Relaxed structures: amorphous Pb50Bi40Ba10 oxide

A learned potential made each cell by melting and quenching, and DFT then relaxed it at 0 K.

A cell of the glass, with its volume free (Ba5Bi18O55Pb23), relaxed in r2SCAN+rVV10:
101
Lattice="12.7998 0 0 0 12.7998 0 0 0 12.7998" pbc="T T T"
O 4.364 1.883 0.098
O 12.215 1.901 0.367
O 9.663 5.613 0.528
O 7.806 12.69 0.52
O 12.781 10.109 0.606
O 8.749 2.611 0.727
O 0.621 7.291 0.715
Bi 11.164 11.435 0.927
Ba 1.902 2.753 1.028
Bi 7.063 10.761 0.983
O 9.45 10.304 1.369
O 2.4 5.306 1.49
Pb 5.395 4.031 1.572
Bi 3.78 8.03 2.032
O 7.213 5.406 2.1
O 3.302 10.033 2.075
Ba 4.376 12.798 2.09
Bi 8.168 1.133 2.185
Bi 9.168 4.683 2.308
O 6.326 2.128 2.409
Bi 10.305 8.269 2.465
O 1.331 0.479 2.587
Pb 11.988 1.293 2.705
Pb 0.509 6.204 2.67
O 6.724 11.849 2.906
O 11.743 11.198 3.128
O 2.119 7.731 3.308
Bi 0.91 9.783 3.343
O 3.513 2.401 3.39
O 0.507 2.963 3.547
O 9.609 6.476 3.454
O 12.21 8.219 3.471
O 5.209 7.921 3.604
O 5.307 4.64 4.181
Pb 6.843 6.388 4.211
O 9.571 9.268 4.189
Pb 3.096 4.865 4.333
Bi 2.008 1.299 4.425
Pb 10.075 11.526 4.487
Pb 6.972 10.483 4.726
O 3.73 12.601 4.651
Pb 5.446 2.362 4.75
O 11.173 1.782 5.295
Pb 12.27 3.685 5.38
O 1.258 9.458 5.465
Pb 4.285 8.537 5.643
Pb 10.35 7.833 5.82
O 3.345 6.628 5.972
O 3.692 3.444 6.054
O 6.163 11.873 6.298
Pb 1.193 7.299 6.389
O 11.196 11.637 6.375
O 6.223 7.751 6.501
Bi 4.093 11.87 6.56
O 0.827 2.446 6.708
O 8.809 9.529 6.925
Bi 5.294 5.117 7.116
Pb 11.649 0.961 7.217
O 6.752 3.505 7.158
O 11.76 8.876 7.449
Pb 0.639 10.347 7.394
O 4.246 0.968 7.474
O 8.901 6.722 7.638
Bi 2.818 2.619 7.772
Ba 6.881 1.098 8.037
O 2.004 8.618 7.969
Bi 7.498 8.24 8.134
Bi 10.191 10.553 8.239
O 3.796 4.514 8.533
Bi 8.304 4.473 8.662
O 8.656 12.062 8.845
O 6.506 5.563 9.056
Pb 10.676 6.93 9.142
O 9.525 8.75 9.551
Pb 3.359 8.2 9.651
Pb 0.862 4.135 9.882
O 8.344 2.774 10.106
O 12.455 2.341 10.194
O 5.436 2.633 10.197
O 4.023 10.208 10.195
O 9.194 5.636 10.422
Pb 4.795 4.783 10.563
Pb 5.697 11.493 10.619
Bi 3.647 1.502 11.001
Pb 9.123 12.481 10.97
O 2.603 3.358 11.079
O 1.811 8.438 11.288
O 7.695 10.656 11.443
Bi 12.62 0.706 11.489
O 10.616 10.848 11.515
Bi 7.044 2.26 11.749
Ba 10.575 3.667 11.829
Pb 9.259 9.104 11.753
O 0.255 4.94 11.85
Pb 12.493 8.495 11.904
O 1.831 0.472 12.012
Pb 7.814 6.176 12.155
O 6.663 4.249 12.28
Bi 1.965 6.104 12.369
Ba 2.561 10.701 12.432
O 5.182 11.379 12.755

A cell of the glass, with its volume free (Ba4Bi18O53Pb22), relaxed in r2SCAN+rVV10:
97
Lattice="12.5544 0 0 0 12.5544 0 0 0 12.5544" pbc="T T T"
O 5.282 7.348 0.25
Bi 1.644 3.575 0.561
O 11.747 8.394 0.584
Pb 4.478 11.746 0.632
O 11.798 11.474 0.722
Pb 8.059 12.19 0.701
Pb 6.858 8.813 0.861
Pb 7.436 3.221 1.333
Bi 10.038 6.138 1.377
Bi 10.866 9.876 1.741
O 8.556 1.427 1.889
O 0.757 2.31 1.942
O 5.627 10.271 1.961
O 11.798 5.209 2.07
Ba 1.294 12.394 2.053
Pb 5.259 5.951 2.199
O 8.992 4.542 2.268
Ba 0.88 7.399 2.292
O 6.945 7.399 2.664
Pb 11.13 3.032 2.76
O 3.347 6.855 2.788
O 10.164 7.495 2.987
O 12.522 9.964 3.082
O 5.697 0.241 3.208
O 6.558 2.89 3.428
Pb 4.428 2.035 3.609
Pb 7.799 0.996 4.034
Pb 8.357 8.329 4.084
Bi 5.123 10.962 4.118
O 3.109 12.093 4.174
Pb 2.804 5.583 4.524
O 9.033 3.057 4.727
Bi 7.464 4.693 4.664
O 0.934 7.054 4.709
O 5.24 5.501 4.762
Pb 11.424 10.759 4.929
O 11.855 3.305 4.968
Ba 11.193 5.991 5.302
O 8.529 6.7 5.533
Bi 1.694 8.774 5.701
O 6.454 11.551 5.702
O 4.539 1.9 5.813
O 0.5 11.93 5.841
Pb 5.412 7.558 5.892
Bi 2.535 0.039 6.133
O 3.163 7.13 6.123
O 12.033 9.017 6.081
Bi 1.051 3.123 6.156
Bi 10.125 2.331 6.342
O 6.85 4.11 6.642
Pb 8.326 10.699 6.763
Pb 4.64 3.927 6.884
O 0.617 4.878 7.125
O 3.444 10.958 7.088
O 7.192 8.851 7.153
O 10.009 4.176 7.279
O 8.249 1.736 7.529
O 0.118 2.058 7.721
O 11.023 6.768 7.744
Ba 5.673 0.485 7.77
Pb 8.498 7.043 7.821
O 1.789 8.582 7.918
Pb 12.019 12.532 7.975
O 5.181 6.849 8.07
Bi 11.657 8.651 8.326
O 9.59 9.197 8.32
Pb 2.886 6.514 8.356
Bi 7.66 3.479 8.626
O 5.489 3.098 8.803
Pb 11.597 4.68 8.775
O 7.496 11.29 8.819
Pb 5.943 9.548 8.923
Bi 2.701 10.179 9.103
O 1.212 11.701 9.064
Bi 8.939 0.473 9.486
O 9.942 2.57 9.899
O 7.208 1.578 9.959
O 4.103 0.628 10.069
O 7.231 8.213 10.173
Pb 5.811 6.45 10.33
O 3.853 7.592 10.358
O 10.878 7.917 10.382
O 11.979 0.622 10.477
Pb 9.118 9.398 10.522
Bi 1.924 1.254 10.553
O 1.364 9.258 10.904
Bi 5.347 1.995 11.045
Bi 12.469 11.115 11.213
Pb 0.133 7.414 11.38
O 0.43 3.052 11.505
O 9.343 0.308 11.626
Bi 10.898 1.989 11.669
O 4.712 10.073 11.707
O 1.626 12.156 11.911
Bi 3.511 8.471 12.224
O 3.002 2.17 12.28
O 6.128 0.428 12.417

A cell of the glass, with its volume free (Ba5Bi18O55Pb23), relaxed in r2SCAN+rVV10:
101
Lattice="12.7073 0 0 0 12.7073 0 0 0 12.7073" pbc="T T T"
O 8.378 6.576 0.164
O 11.314 12.609 0.454
O 1.931 1.076 0.63
Pb 9.559 8.676 0.664
Pb 9.907 5.308 1.138
Bi 0.904 3.026 1.292
Ba 0.895 7.148 1.387
O 4.838 9.142 1.435
O 2.03 9.432 1.584
Pb 6.443 10.66 1.627
Pb 4.026 1.234 1.719
O 2.965 3.278 1.705
O 3.632 6.022 1.784
O 10.789 7.18 1.844
O 11.035 10.092 1.928
Bi 9.986 12.04 1.925
Ba 0.679 11.697 1.985
O 9.67 1.941 2.14
Pb 7.635 2.825 2.08
Ba 6.243 6.837 2.052
O 7.907 8.97 2.084
O 8.412 4.957 2.727
O 1.03 4.808 2.846
O 3.287 12.04 3.025
Pb 3.428 9.47 3.281
Bi 3.247 4.772 3.398
O 11.183 12.562 3.579
O 4.152 2.048 3.9
Pb 11.331 8.874 3.858
O 0.311 7.31 4.009
Bi 12.114 5.331 4.133
O 7.455 2.266 4.151
O 0.386 10.225 4.156
Pb 10.23 1.734 4.334
O 5.853 8.499 4.334
O 5.897 4.942 4.367
O 12.198 3.017 4.511
O 3.415 6.819 4.535
Pb 7.96 9.175 4.524
O 1.337 0.787 4.715
Bi 3.347 0.18 4.935
Pb 8.232 4.999 4.93
Pb 5.731 2.826 5.274
O 8.287 7.176 5.513
Bi 0.121 11.645 5.629
Bi 1.208 2.857 5.698
Bi 5.209 6.863 5.721
O 0.634 5.134 5.85
Pb 1.752 7.231 6.048
O 2.186 11.223 6.13
Bi 5.027 10.37 6.257
O 7.024 9.936 6.775
O 4.213 8.57 6.9
O 3.683 5.933 7.322
O 12.655 10.252 7.403
Pb 11.251 4.213 7.468
Pb 8.72 11.195 7.49
O 0.228 2.555 7.55
Pb 11.531 8.245 7.589
Pb 7.942 7.639 7.783
O 9.562 9.199 7.875
O 4.523 11.268 8.107
Bi 1.917 10.574 8.32
Pb 4.116 0.844 8.546
Bi 4.441 4.218 8.469
O 9.392 5.961 8.519
O 1.84 0.092 8.638
O 6.265 5.231 8.715
Pb 7.916 3.635 8.797
Pb 12.338 0.459 8.853
O 12.28 5.666 8.875
O 2 8.115 9.043
Pb 4.12 7.424 9.061
O 7.655 11.311 9.376
O 6.017 2.559 9.515
O 10.836 3.532 9.706
O 11.776 8.285 9.819
Ba 1.119 3.644 9.934
O 3.418 5.226 10.012
Pb 5.693 10.53 10.073
O 0.448 11.171 10.076
Bi 10.533 5.577 10.225
O 3.156 1.992 10.461
Bi 0.93 7.139 10.51
O 5.027 12.632 10.48
O 0.196 1.382 10.824
O 8.339 4.449 10.856
Bi 7.165 6.179 11.139
Bi 11.833 9.982 11.134
Bi 2.041 0.365 11.236
Pb 8.653 11.656 11.285
O 8.013 1.074 11.427
Bi 5.953 1.634 11.372
O 0.662 8.805 11.936
Ba 10.424 2.026 11.997
O 2.853 7.139 12.008
O 6.88 10.8 12.196
Bi 3.566 5.125 12.397
O 5.736 5.444 12.439
O 0.984 4.441 12.465
Pb 3.26 9.346 12.482

A cell of the glass, with its volume free (Ba4Bi18O53Pb22), relaxed in r2SCAN+rVV10:
97
Lattice="13.0957 0 0 0 13.0957 0 0 0 13.0957" pbc="T T T"
Pb 5.182 12.044 0.112
O 9.158 2.258 0.254
O 2.153 4.714 0.521
O 4.915 5.557 0.522
Bi 3.922 3.667 0.764
O 6.964 10.781 0.786
Bi 7.143 2.236 0.926
O 6.758 7.982 1.366
O 12.63 5.789 1.507
Pb 9.843 4.286 1.634
Bi 11.419 7.476 1.714
O 7.641 4.052 2.066
Bi 5.617 6.023 2.535
Ba 1.863 6.255 2.66
Pb 6.535 9.69 2.697
O 4.07 4.518 2.813
O 4.196 7.65 2.857
O 12.991 8.217 2.889
O 10.314 6.495 3.252
O 8.559 9.341 3.524
O 9.901 3.603 3.924
Bi 8.05 2.749 4.403
Pb 11.573 5.215 4.547
Pb 0.281 9.013 4.84
Ba 8.146 6.907 4.944
O 2.105 7.693 4.921
Bi 4.204 8.184 4.909
Bi 9.835 10.245 4.862
O 5.161 6.363 5.219
Pb 1.62 3.237 5.277
O 7.326 4.367 5.507
Pb 4.94 4.164 5.741
O 12.551 7.223 5.931
O 8.431 11.426 5.922
Pb 6.193 11.163 5.997
O 8.93 1.78 6.088
Bi 11.132 2.136 6.173
O 9.759 8.647 6.181
O 6.467 8.973 6.212
O 10.232 5.524 6.362
O 2.294 4.885 6.492
O 2.803 1.757 6.585
O 11.275 0.195 6.942
O 0.254 2.547 6.876
Pb 1.654 6.844 7.19
Bi 1.169 0.518 7.302
Bi 11.037 7.16 7.48
Pb 9.138 12.852 7.547
Pb 4.637 0.787 7.592
Pb 8.535 4.505 7.741
O 7.849 6.742 7.708
O 5.118 4.158 7.988
Bi 7.667 8.862 7.994
O 10.636 2.762 8.141
O 6.217 11.197 8.22
O 2.993 12.498 8.197
Pb 12.565 10.421 8.3
O 12.869 6.219 8.522
Bi 5.344 6.345 8.547
O 10.581 11.301 8.668
Ba 2.438 3.606 8.88
O 1.016 1.296 9.258
Bi 11.982 3.99 9.262
O 10.306 5.289 9.34
Pb 4.586 10.164 9.331
O 3.323 6.188 9.401
O 6.094 8.471 9.432
O 4.065 1.584 9.542
Ba 11.597 0.39 9.929
O 0.428 11.605 9.915
Pb 5.739 3.137 10.149
O 12.094 9.119 10.125
O 6.15 5.469 10.287
Pb 9.832 9.936 10.338
Pb 2.539 13.085 10.325
Pb 0.447 7.232 10.42
Bi 6.998 12.745 10.446
O 9.125 0.63 11.001
O 11.275 2.885 11.032
O 1.225 5.027 10.978
Bi 9.974 6.635 11.125
O 5.255 11.46 11.079
Bi 9.158 2.863 11.254
O 3.91 3.875 11.429
O 8.088 11.174 11.36
Bi 3.144 5.837 11.531
Pb 12.987 10.457 11.727
O 11.003 11.4 11.679
O 11.954 6.359 11.753
O 9.302 5.013 12.294
O 6.605 0.442 12.45
Pb 6.928 5.724 12.396
O 6.623 3.485 12.466
O 9.204 8.497 12.597
Bi 7.198 9.037 12.554
Pb 13.016 4.383 12.811
Pb 9.308 12.386 12.877

A cell of the glass, with its volume free (Ba5Bi18O55Pb23), relaxed in r2SCAN+rVV10:
101
Lattice="12.7921 0 0 0 12.7921 0 0 0 12.7921" pbc="T T T"
O 10.13 3.302 0.059
Pb 11.553 8.553 0.148
Pb 4.776 9.53 0.073
Bi 9.135 11.043 0.075
O 9.943 6.785 0.153
Bi 10.674 1.235 0.405
O 4.454 3.297 0.437
Bi 5.251 5.447 0.543
Pb 1.318 12.209 0.454
O 6.578 7.33 0.614
O 2.809 1.015 0.804
O 12.672 1.722 0.788
Bi 11.112 4.985 0.965
O 8.789 9.198 1.033
Pb 2.203 7.557 1.249
O 11.017 11.121 1.157
Bi 7.988 3.342 1.418
Pb 6.443 0.03 1.691
O 5.396 10.849 1.736
O 2.056 3.46 2.211
O 6.5 4.806 2.156
O 9.342 4.819 2.198
O 3.78 6.149 2.171
O 8.493 12.192 2.171
Pb 3.9 2.205 2.295
O 3.125 9.064 2.584
Ba 8.182 7.078 2.722
O 10.17 2.014 2.861
Pb 0.219 2.266 2.949
O 11.976 4.22 2.935
O 1.221 6.844 3.022
Bi 10.544 10.415 3.127
Pb 3.767 11.335 3.145
O 7.663 2.671 3.538
O 12.315 9.377 3.513
Pb 11.815 7.024 3.593
Bi 4.868 8.007 3.567
Pb 2.417 5.171 3.757
O 5.735 12.655 3.81
Bi 9.138 0.649 4.071
O 11.01 12.247 4.099
Pb 10.059 3.859 4.268
Bi 6.172 3.838 4.434
Pb 7.099 10.529 4.421
O 4.746 9.992 4.604
O 9.689 7.405 4.827
Ba 1.637 8.923 4.93
O 6.774 8.216 4.972
O 3.669 7.225 5.071
O 7.614 5.144 5.167
O 12.666 7.122 5.576
O 10.383 1.524 5.874
Pb 5.324 0.414 5.955
O 6.281 2.387 6.096
Bi 12.018 0.172 6.176
Bi 8.22 7.256 6.312
O 6.826 11.569 6.424
Bi 11.159 8.78 6.45
O 8.966 9.339 6.576
Pb 3.009 6.29 7.094
Ba 5.201 9.117 7.128
O 11.085 11.381 7.056
Pb 11.573 5.062 7.229
O 10.369 6.955 7.478
O 2.594 8.447 7.559
Ba 7.129 4.253 7.746
O 5.117 6.431 7.816
Pb 8.518 11.011 7.861
Pb 9.677 1.674 8.161
O 9.808 3.895 8.189
O 11.948 1.091 8.291
O 11.806 8.997 8.54
O 7.078 9.571 8.873
Bi 3.375 3.56 8.997
O 12.092 5.769 9.278
O 1.505 10.82 9.276
O 7.698 6.012 9.604
Bi 2.335 8.937 9.594
O 4.199 10.002 9.589
O 2.464 5.327 9.677
Bi 10.852 7.54 9.674
Ba 11.772 11.339 9.696
O 7.79 2.788 9.929
O 5.221 4.163 9.862
Pb 5.655 6.592 9.939
Pb 6.154 11.042 10.107
Pb 12.642 1.965 10.235
Bi 2.881 12.216 10.226
O 3.234 2.144 10.468
Pb 9.151 4.518 10.476
Pb 0.66 5.664 10.97
O 12.619 7.794 11.047
O 1.016 0.158 11.063
O 10.963 0.891 11.092
Bi 6.094 2.687 11.183
O 10.28 9.714 11.483
O 6.798 9.992 11.936
O 3.063 11.17 12.045
Bi 8.109 8.009 12.095
O 6.999 4.294 12.259
Pb 2.229 2.902 12.526

A cell of the glass, with its volume free (Ba4Bi18O53Pb22), relaxed in r2SCAN+rVV10:
97
Lattice="12.7901 0 0 0 12.7901 0 0 0 12.7901" pbc="T T T"
O 9.251 3.723 0.046
Ba 2.881 7.545 0.093
O 3.484 4.942 0.248
Bi 5.62 5.439 0.217
Bi 7.676 10.301 0.199
O 8.896 12.036 0.169
Bi 8.707 1.553 0.253
Ba 11.178 8.343 0.406
O 0.561 12.525 0.473
O 10.722 1.177 0.763
Pb 10.963 4.868 0.786
O 6.109 11.514 1.339
O 11.489 10.752 1.435
O 5.09 7.134 1.496
Pb 5.084 0.588 1.717
O 8.94 9.252 1.768
Pb 0.965 10.713 1.758
Pb 1.042 1.297 1.955
O 10.102 6.491 2.091
O 2.958 0.017 2.235
Bi 8.282 7.409 2.651
O 5.319 4.668 2.83
Pb 7.462 4.079 3.192
Bi 4.223 6.498 3.384
Bi 6.01 10.51 3.49
O 0.395 12.681 3.52
Ba 10.346 10.488 3.635
O 5.351 12.568 3.784
O 3.762 10.042 3.956
Pb 4.337 3.047 4.112
Bi 8.328 0.68 4.234
O 8.009 11.41 4.212
O 9.169 8.195 4.421
Pb 3.108 12.14 4.372
O 8.065 5.686 4.554
O 5.568 7.547 4.625
O 10.349 0.27 4.707
O 6.469 2.868 4.772
Pb 11.02 6.951 4.957
O 3.734 4.889 5.094
Bi 12.375 0.383 5.427
O 1.988 7.288 5.376
O 0.022 2.391 5.486
O 11.922 9.013 5.598
O 5.781 10.524 5.735
Pb 4.194 8.91 5.866
Bi 1.836 5.301 5.991
Bi 7.599 7.079 6.078
O 7.775 0.591 6.246
Pb 5.532 0.926 6.709
Bi 7.774 3.57 6.73
Pb 7.592 11.03 6.749
O 9.709 6.738 6.769
Pb 0.905 8.452 6.939
Pb 11.016 10.443 7.082
Pb 11.65 3.337 7.154
O 6.978 5.442 7.292
O 12.654 6.581 7.597
O 6.206 2.7 7.818
O 2.789 5.513 7.856
O 11.419 1.212 8.03
Pb 2.591 2.703 8.106
O 0.021 11.316 8.06
O 6.35 12.251 8.183
Pb 2.717 11.356 8.387
O 9.064 3.021 8.494
O 0.62 3.577 8.467
Bi 10.661 6.825 8.646
O 1.874 0.669 8.741
Pb 9.191 0.876 8.706
O 11.015 8.896 8.652
Ba 5.485 4.776 9.338
Bi 12.755 0.115 9.419
Pb 1.32 5.51 9.481
O 8.59 7.803 9.53
Bi 9.005 9.855 9.767
O 4.251 11.362 10.021
O 2.942 3.731 10.113
O 2.718 8.197 10.17
Bi 4.798 8.716 10.322
O 1.544 11.143 10.329
Pb 6.161 12.405 10.327
O 7.937 4.977 10.452
Pb 0.692 9.118 10.477
Bi 9.655 3.822 10.588
O 7.052 10.357 10.633
O 9.073 1.688 10.954
O 5.176 6.73 11.276
Pb 8.325 6.844 11.56
O 5.403 3.399 11.728
O 9.667 9.573 11.692
O 10.49 6.137 11.778
Bi 3.422 3.066 12.049
Pb 3.136 11.429 11.968
O 4.307 9.525 12.171
Bi 11.204 12.106 12.643
O 0.915 9.236 12.725
